Relaxed surfaces of Ca2InOsO6 (P21/c)

Miller indices refer to the conventional cell with roughly a = 5.5 Å, b = 5.8 Å, c = 9.6 Å, beta = 124.5°. A slab's termination, or an adsorbate's site, needn't be the most stable one. Unless it was free, the lattice is the bulk crystal's, which may come from another functional.

A (011) slab with H added as an adsorbate (16 Ca, 1 H, 8 In, 48 O and 8 Os atoms, net moment 1 μB), relaxed in r2SCAN with the first 22 atoms held:
81
Lattice="10.9511 0 0 -5.459 9.6984 0 0 0 24.2367" pbc="T T F"
In -2.66 4.759 6.263
In -0.092 0.286 6.411
O 3.773 8.682 7.035
O -1.83 8.588 7.057
Ca 5.248 6.825 7.308
Ca 0.047 7.048 7.306
O 5.301 1.826 7.371
O -0.95 1.965 7.402
O 1.5 3.096 7.536
O -0.859 4.637 7.628
O 4.762 4.572 7.618
O -3.413 6.381 7.644
Ca 7.777 1.215 7.683
Ca 3.075 1.304 7.671
O 7.331 3.508 7.715
O 2.191 6.472 7.725
O -4.424 8.88 7.931
O 1.123 8.952 8.002
Os -0.014 3.213 8.49
Os 5.582 3.222 8.509
Os -2.798 7.981 8.495
Os 2.713 8.06 8.626
O -1.195 7.038 9.175
Ca 2.904 4.908 9.261
O 4.351 7.092 9.28
O 8.78 0.08 9.5
O 3.857 2.762 9.458
Ca -2.683 4.985 9.525
O -2.242 9.612 9.476
O 0.844 1.829 9.683
O 6.497 1.93 9.754
O -1.439 3.014 9.807
O 0.693 4.557 9.777
O 6.056 4.518 9.929
Ca 5.535 9.356 10.011
Ca 0.076 9.507 10.045
O -3.753 7.369 10.144
O 1.739 7.567 10.26
In 2.654 1.497 10.834
In 0.055 6.369 10.812
In 8.301 1.544 10.907
In 5.438 6.358 10.951
O 3.763 5.157 11.5
O -1.695 5.355 11.605
Ca 5.435 3.216 11.74
Ca -0.014 3.341 11.715
O -0.568 8.2 11.83
O 4.809 8.195 11.943
O 1.508 0.005 11.954
O 4.454 1.099 11.994
Ca -2.77 7.715 12.249
O 7.074 0.252 12.255
O 9.969 1.211 12.294
O 2.184 2.958 12.267
O 7.73 3.091 12.277
O 1.153 5.635 12.477
Ca 2.604 7.828 12.499
O 6.707 5.655 12.557
Os 2.788 4.672 13.141
Os -0.084 9.502 13.244
Os 5.554 9.524 13.217
Os -2.65 4.727 13.265
O 4.369 3.768 13.762
O -1.023 3.872 13.812
Ca 7.929 1.662 14.041
O 3.324 6.264 14.043
Ca 3.157 1.804 14.063
O -2.044 6.351 14.136
O 0.742 8.16 14.144
O -1.827 9.223 14.052
O 6.317 8.016 14.169
O 0.913 1.057 14.402
O 5.679 1.203 14.367
Ca 5.48 5.676 14.443
Ca 0.233 5.925 14.444
O 3.841 9.415 14.353
O 1.728 4.059 14.733
O 7.336 4.129 14.704
H 3.932 8.749 15.043
In 0.098 2.784 15.359
In -2.856 7.97 15.446

A (011) slab with H added as an adsorbate (16 Ca, 1 H, 8 In, 48 O and 8 Os atoms, net moment 1 μB), relaxed in r2SCAN with the first 22 atoms held:
81
Lattice="10.9511 0 0 -5.459 9.6984 0 0 0 24.2367" pbc="T T F"
In -2.66 4.759 6.263
In -0.092 0.286 6.411
O 3.773 8.682 7.035
O -1.83 8.588 7.057
Ca 5.248 6.825 7.308
Ca 0.047 7.048 7.306
O 5.301 1.826 7.371
O -0.95 1.965 7.402
O 1.5 3.096 7.536
O -0.859 4.637 7.628
O 4.762 4.572 7.618
O -3.413 6.381 7.644
Ca 7.777 1.215 7.683
Ca 3.075 1.304 7.671
O 7.331 3.508 7.715
O 2.191 6.472 7.725
O -4.424 8.88 7.931
O 1.123 8.952 8.002
Os -0.014 3.213 8.49
Os 5.582 3.222 8.509
Os -2.798 7.981 8.495
Os 2.713 8.06 8.626
O -1.195 7.025 9.173
Ca 2.904 4.904 9.258
O 4.356 7.101 9.284
O 8.755 0.081 9.498
O 3.866 2.763 9.467
Ca -2.68 4.981 9.487
O -2.227 9.61 9.471
O 0.862 1.833 9.663
O 6.499 1.935 9.757
O -1.438 3.02 9.807
O 0.693 4.559 9.777
O 6.067 4.521 9.927
Ca 5.496 9.383 10.035
Ca 0.085 9.509 10.049
O -3.738 7.377 10.157
O 1.744 7.568 10.262
In 2.653 1.467 10.834
In 0.068 6.373 10.799
In 8.3 1.55 10.924
In 5.455 6.354 10.943
O 3.76 5.169 11.494
O -1.698 5.333 11.581
Ca 5.394 3.217 11.721
Ca 0.028 3.315 11.722
O -0.571 8.187 11.823
O 1.431 0.007 11.938
O 4.457 1.078 11.991
O 4.815 8.16 11.98
O 10.069 1.198 12.124
O 7.109 0.24 12.283
O 2.228 2.939 12.256
O 7.667 3.083 12.316
Ca -2.781 7.76 12.303
O 1.131 5.602 12.466
Ca 2.597 7.807 12.487
O 6.69 5.656 12.578
Os 2.784 4.663 13.134
Os -2.612 4.745 13.169
Os -0.082 9.488 13.248
Os 5.513 9.51 13.265
O -1.058 3.793 13.816
O 4.383 3.795 13.767
O 3.286 6.261 14.035
O -1.828 9.214 14.049
Ca 7.914 1.659 14.056
Ca 3.198 1.812 14.085
O -2.049 6.317 14.146
O 0.749 8.136 14.127
O 6.394 8.089 14.102
O 4.013 9.574 14.228
O 0.951 1.059 14.331
O 5.675 1.192 14.373
Ca 5.431 5.751 14.426
Ca 0.233 5.9 14.444
O 1.725 4.034 14.705
O 7.309 4.102 14.85
In 0.109 2.735 15.396
H 7.863 4.359 15.597
In -2.787 8.004 15.591

A (011) slab (16 Ca, 8 In, 48 O and 8 Os atoms), relaxed in r2SCAN with the first 22 atoms held:
80
Lattice="10.9511 0 0 -5.459 9.6984 0 0 0 24.2367" pbc="T T F"
In -2.66 4.759 6.263
In -0.092 0.286 6.411
O 3.773 8.682 7.035
O -1.83 8.588 7.057
Ca 5.248 6.825 7.308
Ca 0.047 7.048 7.306
O 5.301 1.826 7.371
O -0.95 1.965 7.402
O 1.5 3.096 7.536
O -0.859 4.637 7.628
O 4.762 4.572 7.618
O -3.413 6.381 7.644
Ca 7.777 1.215 7.683
Ca 3.075 1.304 7.671
O 7.331 3.508 7.715
O 2.191 6.472 7.725
O -4.424 8.88 7.931
O 1.123 8.952 8.002
Os -0.014 3.213 8.49
Os 5.582 3.222 8.509
Os -2.798 7.981 8.495
Os 2.713 8.06 8.626
O -1.194 7.035 9.176
Ca 2.904 4.901 9.253
O 4.351 7.097 9.284
O 8.76 0.08 9.496
O 3.866 2.759 9.467
Ca -2.68 4.984 9.517
O -2.232 9.609 9.48
O 0.863 1.828 9.654
O 6.503 1.935 9.761
O -1.435 3.017 9.803
O 0.696 4.558 9.776
O 6.062 4.523 9.928
Ca 5.504 9.382 10.04
Ca 0.082 9.508 10.039
O -3.751 7.372 10.146
O 1.739 7.571 10.265
In 2.644 1.477 10.835
In 0.058 6.365 10.806
In 8.315 1.543 10.922
In 5.443 6.355 10.949
O 3.762 5.15 11.491
O -1.699 5.35 11.608
Ca 5.419 3.211 11.716
Ca -0.002 3.339 11.716
O -0.559 8.197 11.828
O 1.448 0.001 11.954
O 4.457 1.086 11.995
O 4.805 8.162 11.978
O 10.102 1.191 12.096
Ca -2.769 7.731 12.236
O 7.092 0.262 12.29
O 2.2 2.942 12.259
O 7.731 3.107 12.277
O 1.15 5.623 12.471
Ca 2.598 7.819 12.503
O 6.695 5.685 12.579
Os 2.788 4.66 13.129
Os -0.082 9.497 13.247
Os -2.653 4.737 13.26
Os 5.515 9.508 13.265
O -1.028 3.838 13.823
O 4.377 3.767 13.753
O 3.31 6.248 14.031
O -1.831 9.213 14.039
Ca 7.878 1.722 14.091
Ca 3.182 1.808 14.072
O -2.039 6.341 14.115
O 0.738 8.148 14.139
O 6.355 8.081 14.128
O 3.999 9.627 14.215
O 0.959 1.056 14.353
O 5.656 1.194 14.387
Ca 5.456 5.668 14.45
Ca 0.249 5.893 14.445
O 1.727 4.036 14.72
O 7.329 4.129 14.701
In 0.098 2.735 15.345
In -2.792 7.961 15.486

A (011) slab (24 Ca, 12 In, 72 O and 12 Os atoms), relaxed in r2SCAN:
120
Lattice="10.9511 0 0 -5.459 9.6984 0 0 0 28.8451" pbc="T T F"
In -2.666 4.741 7.432
In -0.083 0.305 7.637
O -1.8 8.581 8.341
O 3.784 8.688 8.268
Ca 5.262 6.812 8.535
O 5.298 1.858 8.566
Ca 0.038 6.983 8.594
O -0.966 1.968 8.694
O 1.46 3.08 8.827
Ca 7.743 1.209 8.898
Ca 3.124 1.309 8.89
O -0.889 4.636 8.917
O 4.738 4.596 8.872
O -3.421 6.388 8.88
O 2.215 6.46 8.911
O 7.32 3.514 8.953
O -4.411 8.856 9.207
O 1.12 8.93 9.219
Os 5.57 3.236 9.735
Os -0.033 3.207 9.77
Os -2.8 8 9.757
Os 2.719 8.048 9.828
Ca 2.884 4.953 10.525
O -1.224 7.062 10.475
O 4.356 7.089 10.527
O 8.756 0.052 10.733
O 3.823 2.803 10.682
Ca -2.689 4.989 10.702
O -2.196 9.667 10.704
O 0.824 1.833 10.971
O 6.455 1.912 10.958
O -1.459 3.018 11.061
O 0.665 4.544 11.054
O 6.061 4.503 11.181
Ca 0.084 9.446 11.281
Ca 5.515 9.389 11.29
O -3.725 7.415 11.408
O 1.705 7.466 11.43
In 2.676 1.53 12.053
In 8.239 1.559 12.116
In 0.021 6.33 12.12
In 5.478 6.323 12.175
O 3.723 5.216 12.779
O -1.733 5.302 12.841
Ca 5.411 3.223 13
Ca -0.049 3.29 13.011
O -0.564 8.138 13.146
O 4.919 8.132 13.198
O 1.592 0.136 13.313
O 7.065 0.159 13.29
O 4.444 1.132 13.306
O 9.941 1.157 13.403
O 2.178 3.019 13.497
O 7.653 3.057 13.548
Ca 2.653 7.781 13.538
Ca -2.806 7.773 13.563
O 1.143 5.623 13.795
O 6.637 5.677 13.838
Os 2.75 4.673 14.395
Os 0.017 9.538 14.398
Os 5.508 9.539 14.448
Os 8.235 4.706 14.451
O 4.348 3.702 15.007
O -1.11 3.755 15.051
Ca 2.839 1.606 15.282
Ca 8.331 1.598 15.307
O 3.331 6.322 15.297
O -2.145 6.36 15.349
O 1.043 8.222 15.443
O -4.411 8.246 15.539
O -1.559 9.243 15.533
O 6.066 1.247 15.647
O 3.919 9.219 15.556
O 0.597 1.241 15.7
Ca 0.082 6.089 15.834
Ca 5.573 6.155 15.845
O 1.766 4.076 16.005
O 7.262 4.163 16.066
In 0.013 3.048 16.725
In 5.506 3.055 16.67
In 2.745 7.82 16.73
In -2.643 7.848 16.793
O 9.28 1.912 17.416
O 3.759 1.965 17.437
Ca 5.442 9.63 17.565
Ca 0.01 9.688 17.554
O 4.924 4.876 17.665
O -0.632 4.835 17.792
O 1.492 6.36 17.785
O -0.79 7.545 17.874
O 4.529 7.467 17.887
Ca 2.723 4.39 18.144
O 2.228 9.327 18.113
O -3.23 9.409 18.142
O 7.162 6.576 18.164
O 6.629 2.29 18.319
Ca 8.1 4.426 18.32
O 1.258 2.316 18.371
Os 8.266 1.331 19.018
Os 2.833 1.378 19.088
Os 5.414 6.143 19.111
Os 0.066 6.172 19.076
O 9.864 0.448 19.627
O 4.444 0.523 19.637
O 8.771 2.918 19.935
O 0.922 4.742 19.928
O 3.664 5.864 19.893
Ca 3.242 8.169 19.948
O 3.454 2.991 19.965
O 6.247 4.783 19.974
O -1.427 6.3 20.018
Ca -3.092 8.069 19.955
O 0.999 7.411 20.151
Ca -0.003 2.395 20.252
Ca 5.721 2.567 20.311
O 5.686 7.52 20.279
O 1.835 0.798 20.505
O 7.199 0.692 20.577
In 0.116 9.074 21.206
In 2.699 4.638 21.415

A (10-2) slab (24 Ca, 12 In, 72 O and 12 Os atoms), relaxed in r2SCAN:
120
Lattice="11.1455 0 0 5.3328 9.7869 0 0 0 28.4811" pbc="T T F"
In 8.36 4.714 7.319
In 5.454 9.607 7.319
O 9.534 1.322 8.319
O 6.628 6.215 8.319
O 2.847 2.835 8.414
O 11.086 7.729 8.414
Ca 11.377 2.935 8.793
O 7.576 3.285 8.798
Ca 5.277 3.63 8.773
Ca 8.471 7.828 8.793
O 4.669 8.179 8.798
Ca 13.516 8.524 8.773
O 3.761 0.232 8.939
O 12 5.126 8.939
O 6.933 0.669 9.069
O 1.11 0.841 9.059
O 4.027 5.562 9.069
O 9.35 5.735 9.059
Os 2.81 1.567 9.693
Os 8.316 1.707 9.659
Os 11.05 6.46 9.693
Os 5.41 6.6 9.659
O 4.518 2.352 10.412
O 9.794 2.828 10.422
O 12.758 7.245 10.412
O 6.888 7.722 10.422
O 8.953 0.093 10.743
O 6.047 4.986 10.743
Ca 5.445 0.219 10.824
O 1.69 2.88 10.821
Ca 13.684 5.112 10.824
O 9.93 7.773 10.821
Ca 8.391 4.665 10.893
Ca 5.485 9.558 10.893
O 2.691 0.455 11.342
O 7.337 2.259 11.262
O 10.93 5.348 11.342
O 4.431 7.153 11.262
In 5.57 3.275 12.038
In 13.809 8.168 12.038
In 11.089 3.327 12.069
In 8.182 8.22 12.069
O 11.088 1.256 12.712
O 3.766 4.3 12.659
O 8.182 6.149 12.712
O 12.006 9.194 12.659
Ca 8.596 1.386 12.993
Ca 2.682 2.007 13.011
Ca 5.69 6.279 12.993
Ca 10.921 6.901 13.011
O 4.976 1.526 13.124
O 13.216 6.419 13.124
O 9.271 3.614 13.189
O 6.364 8.507 13.189
O 12.395 3.784 13.69
O 6.565 4.177 13.691
O 9.489 8.677 13.69
O 14.804 9.07 13.691
Os 5.653 0.055 14.225
Os 2.746 4.949 14.225
Os 0.059 0.042 14.257
Os 8.298 4.936 14.257
O 1.797 0.801 14.791
O 7.146 1.214 14.793
O 10.036 5.694 14.791
O 4.239 6.107 14.793
O 3.444 3.462 15.293
O 11.683 8.356 15.293
O 10.233 1.339 15.354
O 7.327 6.233 15.354
Ca 5.722 2.99 15.495
Ca 10.911 3.585 15.471
Ca 13.961 7.884 15.495
Ca 8.005 8.478 15.471
O 4.642 0.736 15.769
O 8.381 3.73 15.824
O 12.881 5.63 15.769
O 5.475 8.623 15.824
In 2.824 1.727 16.412
In 8.417 1.655 16.444
In 5.511 6.549 16.444
In 11.063 6.621 16.413
O 12.271 2.832 17.14
O 9.365 7.725 17.139
O 5.561 4.517 17.224
O 13.8 9.41 17.224
Ca 2.943 4.736 17.588
Ca 11.182 9.63 17.588
Ca 11.161 0.303 17.658
O 6.689 2.054 17.744
O 10.62 4.873 17.66
Ca 8.255 5.196 17.658
O 14.929 6.947 17.744
O 7.714 9.767 17.66
O 9.733 2.142 18.067
O 3.886 2.626 18.056
O 6.826 7.035 18.067
O 12.125 7.52 18.056
Os 11.238 3.261 18.79
Os 5.575 3.384 18.825
Os 8.332 8.155 18.79
Os 13.814 8.277 18.825
O 7.149 4.099 19.413
O 12.689 4.407 19.417
O 15.388 8.992 19.413
O 9.782 9.3 19.417
O 11.958 1.789 19.542
O 9.051 6.682 19.542
Ca 3.034 1.287 19.688
Ca 8.247 2.073 19.708
O 4.535 4.788 19.684
Ca 11.274 6.181 19.688
Ca 5.341 6.966 19.708
O 12.774 9.682 19.684
O 10.109 3.837 20.07
O 7.203 8.731 20.07
O 5.321 2.138 20.172
O 13.56 7.031 20.172
In 2.908 4.787 21.164
In 11.147 9.681 21.164

A (100) slab (24 Ca, 12 In, 72 O and 12 Os atoms), relaxed in r2SCAN:
120
Lattice="11.1292 0 0 5.3079 9.7818 0 0 0 28.5078" pbc="T T F"
In 2.855 1.56 7.273
In 8.238 1.785 7.273
O 6.615 0.439 8.309
O 0.891 0.797 8.338
O 3.701 5.298 8.386
O 9.038 5.527 8.356
O 3.81 0.23 8.746
O 7.535 3.21 8.791
O 12.064 5.076 8.837
O 4.658 8.23 8.769
Ca 11.228 2.916 8.9
Ca 5.263 3.66 8.878
Ca 8.475 7.792 8.869
Ca 13.46 8.511 8.863
O 9.436 0.897 9.084
O 2.572 2.965 9.123
O 6.509 5.605 9.348
O 10.805 7.973 9.261
Os 16.356 9.703 9.642
Os 8.123 4.819 9.72
Os 13.661 4.85 9.663
Os 10.788 9.773 9.719
O 5.379 1.84 10.335
O 13.626 6.768 10.321
O 6.871 8.742 10.27
O 9.723 3.849 10.374
Ca 11.02 6.162 10.739
Ca 5.023 6.736 10.713
Ca 2.743 1.268 10.75
Ca 8.068 1.829 10.772
O 8.694 6.419 10.82
O 12.44 9.486 10.835
O 11.518 1.474 10.856
O 4.119 4.525 10.876
O 7.249 3.989 11.341
O 12.565 4.375 11.302
O 15.42 8.988 11.25
O 9.634 9.324 11.271
In 7.997 8.087 12.011
In 13.579 8.102 12.039
In 5.389 3.19 12.053
In 10.945 3.196 12.071
O 6.368 6.84 12.648
O 9.309 1.956 12.728
O 3.516 2.322 12.699
O 11.712 7.25 12.681
Ca 2.771 4.563 13.148
Ca 10.89 0.24 13.159
O 6.524 1.817 13.239
O 10.291 4.879 13.202
Ca 7.981 5.144 13.177
O 14.765 6.736 13.161
Ca 10.943 9.448 13.178
O 7.385 9.756 13.194
O 12.075 2.446 13.734
O 5.266 4.549 13.71
O 9.168 7.374 13.689
O 13.489 9.436 13.727
Os 5.261 6.448 14.228
Os 10.819 6.453 14.247
Os 2.61 1.54 14.261
Os 8.169 1.544 14.28
O 4.261 0.618 14.819
O 8.164 3.443 14.798
O 12.483 5.546 14.773
O 5.248 8.338 14.781
O 9.794 1.256 15.346
Ca 5.448 2.848 15.331
O 3.138 3.113 15.305
O 6.905 6.175 15.269
Ca 13.669 7.752 15.349
O 11.352 8.019 15.313
Ca 7.794 8.326 15.33
Ca 10.658 3.429 15.36
O 1.718 0.742 15.827
O 9.913 5.67 15.808
O 4.12 6.037 15.779
O 7.061 1.152 15.86
In 13.614 4.796 16.436
In 8.04 4.803 16.454
In 10.74 9.687 16.497
In 16.287 9.672 16.469
O 11.994 3.617 17.206
O 6.18 4.004 17.167
O 9.104 8.45 17.236
O 14.447 8.786 17.258
O 9.31 3.467 17.631
O 4.735 1.574 17.688
Ca 5.361 6.164 17.737
O 13.04 6.518 17.651
O 6.298 8.288 17.672
Ca 8.407 1.256 17.796
Ca 2.41 1.83 17.768
Ca 10.686 6.724 17.758
O 3.706 4.143 18.133
O 10.933 1.224 18.187
O 8.051 6.152 18.173
O 11.866 9.032 18.237
Os 10.898 3.142 18.845
Os 5.306 3.173 18.787
Os 7.949 8.001 18.789
Os 13.51 8.07 18.866
O 2.625 0.019 19.246
O 6.92 2.387 19.16
O 10.858 5.027 19.385
O 3.993 7.095 19.425
Ca 4.955 0.201 19.639
Ca 8.166 4.333 19.63
Ca 13.33 5.076 19.608
Ca 5.277 9.263 19.644
O 12.495 2.916 19.671
O 5.894 4.782 19.717
O 14.079 9.545 19.739
O 9.619 7.763 19.762
O 9.727 2.694 20.121
O 4.391 2.465 20.152
O 12.537 7.195 20.169
O 6.814 7.554 20.198
In 5.191 6.207 21.236
In 10.574 6.432 21.235

A (113) slab (24 Ca, 12 In, 72 O and 12 Os atoms), relaxed in r2SCAN:
120
Lattice="7.8978 0 0 0.6221 17.6186 0 0 0 25.8151" pbc="T T F"
O 4.407 2.761 7.128
O 1.522 11.583 7.508
Ca 5.174 0.588 7.708
Ca 2.016 9.336 7.868
In 5.516 10.577 7.975
O 3.699 5.278 8.153
O 6.523 12.828 8.18
In 7.683 3.303 8.343
O 0.878 14.161 8.263
O 4.134 8.578 8.375
O 0.739 7.708 8.472
Os 3.827 3.485 8.645
Os 8.253 12.417 8.56
O 7.644 17.181 8.606
O 4.756 16.4 8.67
O 2.064 3.328 9.013
O 7.448 10.529 8.955
Ca 6.59 15.118 9.231
Ca 5.63 6.143 9.314
Ca 2.656 15.259 9.285
O 4.378 1.694 9.41
Ca 1.783 5.994 9.408
O 1.623 0.071 9.831
O 7.491 1.874 9.973
O 7.615 4.927 9.978
O 4.645 10.637 9.972
In 7.992 8.789 10.123
O 4.747 4.125 10.175
Os 4.143 8.804 10.246
O 5.966 8.137 10.287
O 2.249 9.447 10.257
O 3.703 13.523 10.299
Os 8.328 17.588 10.269
O 0.655 12.517 10.387
In 4.382 17.572 10.388
O 3.568 6.941 10.643
O 0.747 15.646 10.62
O 6.564 17.447 11.027
Ca 2.715 11.576 11.098
Ca 6.365 11.663 11.144
Ca 1.543 2.412 11.241
Ca 5.651 2.304 11.381
O 6.168 14.134 11.36
O 0.5 7.071 11.483
O 3.935 15.933 11.624
O 1.921 4.671 11.671
Os 7.923 5.219 11.903
O 3.47 1.341 12
In 3.955 5.274 11.976
O 7.503 9.878 11.961
Os 4.264 14.054 12.035
In 8.241 14.112 12
O 0.391 0.482 12.124
O 6.037 5.723 12.173
O 4.278 9.055 12.216
O 7.47 3.361 12.488
O 4.605 12.159 12.589
Ca 6.31 7.989 12.69
Ca 2.184 8.112 12.666
O 2.397 13.895 12.662
Ca 2.261 16.443 13.149
Ca 6.033 16.566 13.125
O 2.047 10.66 13.152
O 7.738 12.396 13.226
O 4.25 3.576 13.327
O 5.683 1.214 13.643
O 8.064 15.5 13.598
O 3.432 6.454 13.69
In 7.766 1.663 13.838
O 0.353 5.595 13.815
In 4.101 10.443 13.814
Os 8.079 10.501 13.78
Os 3.797 1.718 13.912
O 4.839 14.677 13.854
O 1.901 2.266 14.144
O 0.51 8.622 14.191
O 3.944 17.484 14.332
Ca 6.069 4.633 14.434
O 6.175 10.422 14.454
Ca 2.28 4.525 14.573
Ca 5.978 12.892 14.67
Ca 1.729 12.979 14.717
O 5.778 7.109 14.788
O 3.697 8.909 15.194
O 0.877 17.614 15.172
In 7.96 6.984 15.427
O 3.789 12.039 15.427
Os 4.014 6.967 15.546
O 0.742 11.032 15.516
O 6.376 16.418 15.528
O 6.973 2.811 15.64
O 2.195 15.108 15.558
Os 8.199 15.751 15.569
In 4.35 15.767 15.691
O 4.105 2.01 15.837
O 4.229 5.063 15.842
O 7.697 13.918 15.842
O 2.2 6.866 15.984
Ca 2.039 0.942 16.407
O 7.343 5.243 16.405
Ca 6.09 0.794 16.5
Ca 1.789 9.296 16.53
Ca 5.752 9.437 16.584
O 1.758 3.61 16.802
O 4.894 14.027 16.86
O 7.586 8.155 17.145
Os 7.894 3.452 17.169
O 4.699 7.375 17.208
Os 4.09 12.138 17.254
O 3.705 16.847 17.342
O 8.208 15.976 17.44
In 4.035 3.635 17.473
O 3.568 10.394 17.551
O 5.82 11.728 17.634
O 0.124 1.659 17.662
In 6.826 13.979 17.84
Ca 2.429 15.219 17.946
Ca 6.546 6.349 18.106
O 2.922 12.972 18.306
O 7.312 4.175 18.686

A (011) slab (24 Ca, 12 In, 72 O and 12 Os atoms), relaxed in r2SCAN with the first 40 atoms held:
120
Lattice="10.9511 0 0 -5.459 9.6984 0 0 0 28.1355" pbc="T T F"
O -1.721 5.274 12.118
O 3.755 5.274 12.118
Ca -0.075 3.302 12.298
Ca 5.401 3.302 12.298
O -0.562 8.161 12.433
O 4.914 8.161 12.433
O 1.604 0.137 12.602
O 7.08 0.137 12.602
O 4.484 1.172 12.661
O 9.959 1.172 12.661
O 2.167 3.043 12.803
O 7.643 3.043 12.803
Ca -2.804 7.761 12.836
Ca 2.671 7.761 12.836
O 1.158 5.651 13.084
O 6.634 5.651 13.084
Os 2.754 4.688 13.713
Os 8.23 4.688 13.713
Os 0.025 9.537 13.713
Os 5.5 9.537 13.713
O -1.125 3.725 14.342
O 4.35 3.725 14.342
Ca 2.837 1.615 14.59
Ca 8.313 1.615 14.59
O -2.134 6.334 14.623
O 3.341 6.334 14.623
O -4.45 8.204 14.765
O 1.025 8.204 14.765
O -1.571 9.24 14.824
O 3.904 9.24 14.824
O 0.595 1.216 14.993
O 6.071 1.216 14.993
Ca 0.108 6.075 15.128
Ca 5.583 6.075 15.128
O 1.754 4.103 15.308
O 7.23 4.103 15.308
In 0.017 3.018 16.017
In 5.492 3.018 16.017
In -2.713 7.867 16.017
In 2.763 7.867 16.017
O -1.796 8.609 7.672
O 3.68 8.609 7.672
Ca -0.078 6.986 7.831
Ca 5.398 6.986 7.831
O -0.679 1.945 8.052
O 4.796 1.945 8.052
O 1.673 3.421 8.168
O 7.149 3.421 8.168
O -0.701 4.647 8.189
O 4.775 4.647 8.189
Ca 2.531 1.19 8.266
Ca 8.007 1.19 8.266
O -3.394 6.455 8.288
O 2.081 6.455 8.288
O -4.337 8.953 8.463
O 1.138 8.954 8.463
Os 0.076 3.211 9.003
Os 5.552 3.211 9.003
Os -2.783 7.995 9.08
Os 2.693 7.995 9.08
Ca -2.582 4.901 9.836
Ca 2.894 4.901 9.836
O -1.141 7.024 9.769
O 4.335 7.024 9.769
O 1.057 1.83 10.113
O 6.533 1.831 10.113
O -2.197 9.635 10.072
O 3.278 9.635 10.072
O -1.478 2.939 10.282
O 3.998 2.939 10.283
O 0.654 4.47 10.414
O 6.129 4.47 10.414
Ca 0.091 9.435 10.53
Ca 5.567 9.434 10.53
O -3.752 7.493 10.721
O 1.724 7.493 10.721
In 2.76 1.542 11.409
In 8.235 1.543 11.41
In 0.02 6.338 11.423
In 5.495 6.338 11.424
O 3.8 1.929 16.772
O 9.269 1.899 16.761
Ca -0.067 9.661 16.926
Ca 5.422 9.66 16.926
O -0.551 4.82 17.04
O 4.916 4.843 17.063
O 7.017 6.457 17.157
O 1.617 6.527 17.27
O -0.981 7.546 17.286
O 4.478 7.558 17.323
Ca 8.158 4.444 17.442
O -3.269 9.393 17.418
O 2.21 9.439 17.397
Ca 2.65 4.423 17.488
O 1.185 2.305 17.637
O 6.673 2.327 17.645
Os 2.756 1.349 18.378
Os 8.235 1.356 18.379
Os 0.015 6.178 18.401
Os 5.491 6.18 18.388
O 4.336 0.413 19.041
O 9.809 0.393 19.035
Ca 2.796 7.977 19.071
Ca -2.484 8.06 19.116
O 8.848 2.983 19.229
O 3.293 3.005 19.274
O 0.966 4.798 19.341
O 6.458 4.751 19.327
O -1.684 5.913 19.295
O 3.895 5.926 19.351
Ca 0.129 2.611 19.541
Ca 5.51 2.603 19.511
O 6.241 7.489 19.488
O 0.607 7.573 19.591
O 1.658 0.799 19.89
O 7.167 0.85 19.864
In 8.213 4.597 20.661
In 5.565 9.197 20.746
In 2.719 4.628 20.847
In 0.095 9.271 20.934

A (100) slab (24 Ca, 12 In, 72 O and 12 Os atoms), relaxed in r2SCAN with the first 40 atoms held:
120
Lattice="11.1292 0 0 5.3079 9.7818 0 0 0 27.8071" pbc="T T F"
In 2.686 1.598 12.006
In 8.25 1.598 12.006
In 5.34 6.489 12.006
In 10.904 6.489 12.006
O 6.63 0.368 12.707
O 0.831 0.761 12.707
O 3.719 5.259 12.707
O 9.05 5.652 12.707
O 3.862 0.237 13.178
Ca 11.196 2.965 13.196
O 7.615 3.282 13.178
Ca 5.292 3.536 13.196
O 12.08 5.128 13.178
Ca 8.286 7.856 13.196
O 4.704 8.172 13.178
Ca 13.511 8.427 13.196
O 9.396 0.871 13.696
O 2.593 2.952 13.696
O 6.485 5.762 13.696
O 10.811 7.843 13.696
Os 8.138 4.843 14.254
Os 13.703 4.843 14.254
Os 10.792 9.734 14.254
Os 16.357 9.734 14.254
O 5.465 1.843 14.812
O 9.791 3.924 14.812
O 13.683 6.734 14.812
O 6.88 8.815 14.812
Ca 2.765 1.259 15.312
O 11.572 1.514 15.33
Ca 7.99 1.83 15.312
O 4.195 4.558 15.33
Ca 10.984 6.15 15.312
O 8.661 6.404 15.33
Ca 5.08 6.721 15.312
O 12.414 9.449 15.33
O 7.226 4.034 15.801
O 12.557 4.427 15.801
O 15.445 8.925 15.801
O 9.646 9.318 15.801
In 8.413 4.841 7.248
In 5.502 9.732 7.248
In 5.515 0.136 7.317
In 13.734 5.027 7.317
O 12.213 3.699 8.239
O 9.303 8.59 8.239
O 6.422 4.029 8.295
O 14.64 8.92 8.295
O 9.355 3.519 8.741
O 6.444 8.41 8.741
O 4.884 1.692 8.774
O 13.103 6.583 8.774
Ca 8.623 1.334 8.866
Ca 2.566 2.051 8.882
Ca 5.712 6.225 8.866
Ca 10.784 6.942 8.882
O 11.051 1.38 9.148
O 3.846 4.183 9.112
O 8.14 6.271 9.148
O 12.064 9.074 9.112
Os 5.468 3.239 9.675
Os 11.023 3.257 9.692
Os 8.112 8.148 9.692
Os 13.687 8.13 9.675
O 2.76 0.258 10.312
O 7.09 2.255 10.298
O 10.979 5.149 10.312
O 4.18 7.146 10.298
Ca 5.332 0.235 10.777
O 12.666 2.966 10.815
Ca 8.333 4.552 10.758
O 5.959 4.758 10.832
Ca 13.55 5.126 10.777
O 9.755 7.857 10.815
Ca 5.422 9.443 10.758
O 14.178 9.649 10.832
O 4.527 2.481 11.267
O 9.873 2.789 11.275
O 12.745 7.372 11.267
O 6.963 7.68 11.275
In 5.364 3.189 16.48
In 10.934 3.195 16.49
In 8.024 8.086 16.491
In 13.582 8.08 16.48
O 9.3 1.974 17.195
O 3.44 2.343 17.196
O 6.389 6.865 17.195
O 11.658 7.235 17.196
O 6.605 1.823 17.614
O 3.694 6.714 17.614
O 2.101 0.021 17.687
O 10.319 4.912 17.686
Ca 10.869 0.198 17.77
Ca 2.749 4.582 17.784
Ca 7.958 5.089 17.77
Ca 10.968 9.474 17.784
O 12.113 2.591 18.232
O 5.332 4.477 18.177
O 9.202 7.482 18.232
O 13.55 9.367 18.177
Os 8.196 1.514 18.816
Os 2.639 1.628 18.843
Os 5.285 6.405 18.816
Os 10.857 6.519 18.843
O 4.248 0.824 19.246
O 12.466 5.714 19.246
O 8.135 3.354 19.32
O 5.224 8.245 19.32
Ca 10.467 3.487 19.624
Ca 7.556 8.377 19.625
O 9.793 1.286 19.658
Ca 5.577 2.824 19.706
O 3.206 3.131 19.684
O 6.882 6.177 19.659
Ca 13.795 7.714 19.706
O 11.425 8.022 19.684
O 1.695 0.836 20.104
O 7.039 1.052 20.099
O 9.913 5.726 20.103
O 4.128 5.942 20.099
